Relaxed structures: R-3m GaGeTe(0001) on P4mm BaTiO3(100)

6 cells of GaGeTe(0001) on 5 of BaTiO3(100), with [1-210] along [010]; the film is strained by −1.9% and −4.2% in the plane and +1.8% along its normal. The learned potential PET-MAD placed the film on the substrate, for up to three pairs of terminations. DFT then relaxed up to 6 Å on each side of the interface, with the rest of the substrate held and the rest of the film rigid, and the same atoms of each slab alone.

The interface (25 Ba, 24 Ga, 24 Ge, 75 O, 24 Te and 25 Ti atoms), relaxed in r2SCAN+rVV10:
197
Lattice="3.9762 0 0 0 20.1895 0 0 0 56" pbc="T T F"
O 0.096 1.929 7.178
O 2.035 3.887 7.2
O 0.096 5.967 7.178
O 2.035 7.925 7.2
O 0.096 10.005 7.178
O 2.035 11.963 7.2
O 0.096 14.043 7.178
O 2.035 16.001 7.2
O 0.096 18.081 7.178
O 2.035 20.039 7.2
Ti 1.912 2.096 7.31
Ti 1.912 6.134 7.31
Ti 1.912 10.172 7.31
Ti 1.912 14.21 7.31
Ti 1.912 18.248 7.31
Ba 3.957 0.009 9.111
Ba 3.957 4.047 9.111
Ba 3.957 8.085 9.111
Ba 3.957 12.122 9.111
Ba 3.957 16.16 9.111
O 2.011 1.966 9.19
O 2.011 6.004 9.19
O 2.011 10.042 9.19
O 2.011 14.08 9.19
O 2.011 18.118 9.19
O 0.048 1.962 11.178
Ti 1.919 2.101 11.195
O 2.007 3.935 11.18
O 0.048 6 11.178
Ti 1.919 6.139 11.195
O 2.007 7.973 11.18
O 0.048 10.038 11.178
Ti 1.919 10.177 11.195
O 2.007 12.011 11.18
O 0.048 14.076 11.178
Ti 1.919 14.215 11.195
O 2.007 16.049 11.18
O 0.048 18.114 11.178
Ti 1.919 18.253 11.195
O 2.007 20.087 11.18
Ba 0 0.013 13.164
O 1.988 1.974 13.164
Ba 0 4.051 13.164
O 1.988 6.012 13.164
Ba 0 8.088 13.164
O 1.988 10.05 13.164
Ba 0 12.126 13.164
O 1.988 14.088 13.164
Ba 0 16.164 13.164
O 1.988 18.126 13.164
O 0 1.974 15.152
Ti 1.988 2.087 15.152
O 1.988 3.953 15.152
O 0 6.012 15.152
Ti 1.988 6.125 15.152
O 1.988 7.991 15.152
O 0 10.05 15.152
Ti 1.988 10.163 15.152
O 1.988 12.029 15.152
O 0 14.088 15.152
Ti 1.988 14.201 15.152
O 1.988 16.067 15.152
O 0 18.126 15.152
Ti 1.988 18.239 15.152
O 1.988 20.105 15.152
Ba 0 0.013 17.14
O 1.988 1.974 17.14
Ba 0 4.051 17.14
O 1.988 6.012 17.14
Ba 0 8.088 17.14
O 1.988 10.05 17.14
Ba 0 12.126 17.14
O 1.988 14.088 17.14
Ba 0 16.164 17.14
O 1.988 18.126 17.14
O 0 1.974 19.128
Ti 1.988 2.087 19.128
O 1.988 3.953 19.128
O 0 6.012 19.128
Ti 1.988 6.125 19.128
O 1.988 7.991 19.128
O 0 10.05 19.128
Ti 1.988 10.163 19.128
O 1.988 12.029 19.128
O 0 14.088 19.128
Ti 1.988 14.201 19.128
O 1.988 16.067 19.128
O 0 18.126 19.128
Ti 1.988 18.239 19.128
O 1.988 20.105 19.128
Ba 3.976 0.012 21.092
O 1.988 1.975 21.093
Ba 3.976 4.046 21.093
O 1.989 6.008 21.09
Ba 3.975 8.086 21.09
O 1.989 10.053 21.092
Ba 3.975 12.126 21.094
O 1.989 14.088 21.095
Ba 3.975 16.159 21.093
O 1.989 18.123 21.091
O 3.975 1.986 23.124
O 1.988 3.973 23.13
O 0.003 6.017 23.118
Ti 1.982 6.103 23.146
O 1.99 8.009 23.115
O 0.004 10.072 23.116
Ti 1.982 10.153 23.147
O 1.989 12.055 23.132
O 0.003 14.1 23.13
O 1.989 16.086 23.131
O 0.004 18.135 23.117
Ti 1.983 18.22 23.143
O 1.989 20.125 23.123
Ti 1.987 2.072 23.153
Ti 1.98 14.183 23.156
Ba 3.975 0.012 24.99
O 1.987 1.974 25.038
Ba 3.971 4.053 25.015
O 1.99 6.011 25.031
Ba 3.975 8.089 24.97
O 1.992 10.045 25.029
Ba 3.97 12.133 25.018
O 1.988 14.086 25.043
Ba 3.973 16.169 25.007
O 1.993 18.125 25.028
Te 1.839 4.464 28.545
Te 1.837 11.204 28.532
Te 1.831 17.919 28.525
Te 3.818 1.101 28.591
Te 3.816 7.829 28.627
Te 3.82 14.555 28.564
Ga 3.827 3.371 29.889
Ga 1.827 6.702 29.906
Ga 3.825 10.125 29.886
Ga 1.831 13.455 29.884
Ga 3.822 16.832 29.88
Ga 1.828 20.162 29.889
Ge 3.82 3.365 32.311
Ge 1.832 6.725 32.319
Ge 3.82 10.098 32.309
Ge 1.832 13.458 32.307
Ge 3.819 16.823 32.305
Ge 1.832 20.185 32.31
Ge 1.832 2.257 33.16
Ge 3.82 5.622 33.16
Ge 1.832 8.987 33.16
Ge 3.82 12.352 33.16
Ge 1.832 15.717 33.16
Ge 3.82 19.082 33.16
Ga 1.835 2.253 35.578
Ga 3.823 5.618 35.578
Ga 1.835 8.983 35.578
Ga 3.823 12.348 35.578
Ga 1.835 15.713 35.578
Ga 3.823 19.078 35.578
Te 3.822 1.148 36.896
Te 1.834 4.513 36.896
Te 3.822 7.878 36.896
Te 1.834 11.243 36.896
Te 3.822 14.608 36.896
Te 1.834 17.973 36.896
Te 1.836 2.224 40.518
Te 3.824 5.588 40.518
Te 1.836 8.953 40.518
Te 3.824 12.318 40.518
Te 1.836 15.683 40.518
Te 3.824 19.048 40.518
Ga 3.824 1.119 41.834
Ga 1.836 4.484 41.834
Ga 3.824 7.849 41.834
Ga 1.836 11.214 41.834
Ga 3.824 14.579 41.834
Ga 1.836 17.944 41.834
Ge 3.821 1.121 44.251
Ge 1.833 4.485 44.251
Ge 3.821 7.85 44.251
Ge 1.833 11.215 44.251
Ge 3.821 14.58 44.251
Ge 1.833 17.945 44.251
Ge 1.832 0.016 45.117
Ge 3.82 3.38 45.117
Ge 1.832 6.745 45.117
Ge 3.82 10.11 45.117
Ge 1.832 13.475 45.117
Ge 3.82 16.84 45.117
Ga 1.837 0.025 47.533
Ga 3.825 3.39 47.533
Ga 1.837 6.755 47.533
Ga 3.825 10.12 47.533
Ga 1.837 13.485 47.533
Ga 3.825 16.849 47.533
Te 1.837 2.286 48.85
Te 3.825 5.651 48.85
Te 1.837 9.015 48.85
Te 3.825 12.38 48.85
Te 1.837 15.745 48.85
Te 3.825 19.11 48.85

The strained slab of R-3m GaGeTe(0001) alone (24 Ga, 24 Ge and 24 Te atoms), relaxed in r2SCAN+rVV10:
72
Lattice="3.9762 0 0 0 20.1895 0 0 0 33.6" pbc="T T F"
Te 3.817 1.099 6.667
Te 1.829 4.463 6.666
Te 3.817 7.827 6.666
Te 1.829 11.193 6.667
Te 3.817 14.557 6.666
Te 1.828 17.922 6.667
Ga 3.817 3.362 7.983
Ga 1.829 6.726 7.983
Ga 3.817 10.091 7.983
Ga 1.829 13.456 7.983
Ga 3.816 16.82 7.983
Ga 1.829 20.186 7.982
Ge 1.827 0.003 10.404
Ge 3.815 3.367 10.405
Ge 1.827 6.732 10.405
Ge 3.815 10.097 10.405
Ge 1.827 13.462 10.405
Ge 3.815 16.827 10.405
Ge 1.827 2.262 11.255
Ge 3.815 5.627 11.255
Ge 1.827 8.992 11.255
Ge 3.815 12.357 11.255
Ge 1.827 15.722 11.255
Ge 3.815 19.086 11.255
Ga 1.83 2.257 13.673
Ga 3.818 5.622 13.673
Ga 1.83 8.987 13.673
Ga 3.818 12.352 13.673
Ga 1.83 15.717 13.673
Ga 3.818 19.082 13.673
Te 3.818 1.152 14.991
Te 1.83 4.517 14.991
Te 3.818 7.882 14.991
Te 1.83 11.247 14.991
Te 3.818 14.612 14.991
Te 1.83 17.977 14.991
Te 1.831 2.228 18.613
Te 3.819 5.593 18.613
Te 1.831 8.958 18.613
Te 3.819 12.323 18.613
Te 1.831 15.688 18.613
Te 3.819 19.052 18.613
Ga 3.819 1.124 19.929
Ga 1.831 4.489 19.929
Ga 3.819 7.853 19.929
Ga 1.831 11.218 19.929
Ga 3.819 14.583 19.929
Ga 1.831 17.948 19.929
Ge 3.816 1.125 22.346
Ge 1.828 4.49 22.346
Ge 3.816 7.855 22.346
Ge 1.828 11.22 22.346
Ge 3.816 14.585 22.346
Ge 1.828 17.949 22.346
Ge 1.827 0.02 23.212
Ge 3.815 3.385 23.212
Ge 1.827 6.75 23.212
Ge 3.815 10.115 23.212
Ge 1.827 13.479 23.212
Ge 3.815 16.844 23.212
Ga 1.832 0.029 25.628
Ga 3.82 3.394 25.628
Ga 1.832 6.759 25.628
Ga 3.82 10.124 25.628
Ga 1.832 13.489 25.628
Ga 3.82 16.854 25.628
Te 1.833 2.29 26.945
Te 3.821 5.655 26.945
Te 1.833 9.02 26.945
Te 3.821 12.385 26.945
Te 1.833 15.75 26.945
Te 3.821 19.115 26.945

The interface (25 Ba, 24 Ga, 24 Ge, 75 O, 24 Te and 25 Ti atoms), relaxed in r2SCAN+rVV10:
197
Lattice="3.9762 0 0 0 20.1895 0 0 0 56" pbc="T T F"
Ba 0.01 0.02 7.409
O 1.981 1.968 7.364
Ba 0.01 4.058 7.409
O 1.981 6.006 7.364
Ba 0.01 8.096 7.409
O 1.981 10.044 7.364
Ba 0.01 12.134 7.409
O 1.981 14.082 7.364
Ba 0.01 16.172 7.409
O 1.981 18.119 7.364
O 3.968 1.98 9.274
Ti 2.004 2.074 9.257
O 1.986 3.969 9.267
O 3.968 6.018 9.274
Ti 2.004 6.112 9.257
O 1.986 8.007 9.267
O 3.968 10.056 9.274
Ti 2.004 10.15 9.257
O 1.986 12.045 9.267
O 3.968 14.093 9.274
Ti 2.004 14.188 9.257
O 1.986 16.083 9.267
O 3.968 18.131 9.274
Ti 2.004 18.226 9.257
O 1.986 20.12 9.267
Ba 0.004 0.014 11.314
O 1.986 1.972 11.304
Ba 0.004 4.052 11.314
O 1.986 6.01 11.304
Ba 0.004 8.089 11.314
O 1.986 10.048 11.304
Ba 0.004 12.127 11.314
O 1.986 14.086 11.304
Ba 0.004 16.165 11.314
O 1.986 18.124 11.304
O 0 1.974 13.274
Ti 1.988 2.087 13.274
O 1.988 3.953 13.274
O 0 6.012 13.274
Ti 1.988 6.125 13.274
O 1.988 7.991 13.274
O 0 10.05 13.274
Ti 1.988 10.163 13.274
O 1.988 12.029 13.274
O 0 14.088 13.274
Ti 1.988 14.201 13.274
O 1.988 16.067 13.274
O 0 18.126 13.274
Ti 1.988 18.239 13.274
O 1.988 20.105 13.274
Ba 0 0.013 15.263
O 1.988 1.974 15.263
Ba 0 4.051 15.263
O 1.988 6.012 15.263
Ba 0 8.088 15.263
O 1.988 10.05 15.263
Ba 0 12.126 15.263
O 1.988 14.088 15.263
Ba 0 16.164 15.263
O 1.988 18.126 15.263
O 0 1.974 17.251
Ti 1.988 2.087 17.251
O 1.988 3.953 17.251
O 0 6.012 17.251
Ti 1.988 6.125 17.251
O 1.988 7.991 17.251
O 0 10.05 17.251
Ti 1.988 10.163 17.251
O 1.988 12.029 17.251
O 0 14.088 17.251
Ti 1.988 14.201 17.251
O 1.988 16.067 17.251
O 0 18.126 17.251
Ti 1.988 18.239 17.251
O 1.988 20.105 17.251
Ba 0 0.013 19.239
O 1.988 1.974 19.239
Ba 0 4.051 19.239
O 1.988 6.012 19.239
Ba 0 8.088 19.239
O 1.988 10.05 19.239
Ba 0 12.126 19.239
O 1.988 14.088 19.239
Ba 0 16.164 19.239
O 1.988 18.126 19.239
O 0.042 1.974 21.211
Ti 1.923 2.114 21.2
O 2.002 3.95 21.217
O 0.037 6.003 21.228
Ti 1.921 6.134 21.216
O 1.989 7.971 21.217
O 3.949 10.046 21.209
Ti 2.047 10.178 21.199
O 1.995 12.021 21.223
O 0.045 14.091 21.23
Ti 1.921 14.217 21.218
O 2.007 16.058 21.23
O 0.045 18.11 21.232
Ti 1.922 18.238 21.209
O 2.004 20.078 21.223
O 2.016 1.984 23.184
O 2.006 6.01 23.237
O 1.994 10.015 23.181
O 2.011 14.086 23.232
O 2.01 18.108 23.241
Ba 3.959 0.008 23.253
Ba 3.954 4.067 23.305
Ba 3.956 8.063 23.274
Ba 3.97 12.12 23.287
Ba 3.958 16.159 23.332
Ti 1.908 10.144 25.048
O 0.085 1.92 25.138
Ti 1.911 2.088 25.052
Ti 1.898 6.152 25.147
O 0.078 10.005 25.132
Ti 1.914 14.194 25.12
Ti 1.914 18.295 25.114
O 2.031 20.089 25.139
O 2.027 3.879 25.21
O 0.084 5.985 25.237
O 2.024 7.951 25.221
O 2.032 11.934 25.151
O 0.087 14.024 25.241
O 2.029 15.985 25.238
O 0.09 18.119 25.25
Te 3.921 16.085 28.34
Te 3.909 2.621 28.358
Te 1.941 6 28.355
Te 3.908 9.363 28.364
Te 1.933 12.765 28.358
Te 1.933 19.407 28.4
Ga 1.923 1.514 29.679
Ga 3.925 4.877 29.663
Ga 1.924 8.27 29.685
Ga 3.919 11.643 29.661
Ga 1.933 15.021 29.691
Ga 3.921 18.304 29.706
Ge 1.928 1.525 32.102
Ge 3.918 4.898 32.093
Ge 1.928 8.256 32.105
Ge 3.917 11.627 32.091
Ge 1.929 14.991 32.107
Ge 3.917 18.35 32.115
Ge 3.917 0.423 32.952
Ge 1.929 3.788 32.952
Ge 3.917 7.153 32.952
Ge 1.929 10.518 32.952
Ge 3.917 13.883 32.952
Ge 1.929 17.247 32.952
Ga 3.92 0.418 35.37
Ga 1.931 3.783 35.37
Ga 3.92 7.148 35.37
Ga 1.931 10.513 35.37
Ga 3.92 13.878 35.37
Ga 1.931 17.243 35.37
Te 3.919 2.678 36.688
Te 1.931 6.043 36.688
Te 3.919 9.408 36.688
Te 1.931 12.773 36.688
Te 3.919 16.138 36.688
Te 1.931 19.503 36.688
Te 3.921 0.389 40.31
Te 1.933 3.754 40.31
Te 3.921 7.119 40.31
Te 1.933 10.484 40.31
Te 3.921 13.849 40.31
Te 1.933 17.213 40.31
Ga 3.921 2.65 41.626
Ga 1.933 6.014 41.626
Ga 3.921 9.379 41.626
Ga 1.933 12.744 41.626
Ga 3.921 16.109 41.626
Ga 1.933 19.474 41.626
Ge 3.918 2.651 44.043
Ge 1.929 6.016 44.043
Ge 3.918 9.381 44.043
Ge 1.929 12.746 44.043
Ge 3.918 16.11 44.043
Ge 1.929 19.475 44.043
Ge 1.929 1.546 44.909
Ge 3.917 4.911 44.909
Ge 1.929 8.276 44.909
Ge 3.917 11.641 44.909
Ge 1.929 15.006 44.909
Ge 3.917 18.37 44.909
Ga 1.934 1.555 47.325
Ga 3.922 4.92 47.325
Ga 1.934 8.285 47.325
Ga 3.922 11.65 47.325
Ga 1.934 15.015 47.325
Ga 3.922 18.38 47.325
Te 3.922 0.451 48.642
Te 1.934 3.816 48.642
Te 3.922 7.181 48.642
Te 1.934 10.546 48.642
Te 3.922 13.911 48.642
Te 1.934 17.276 48.642
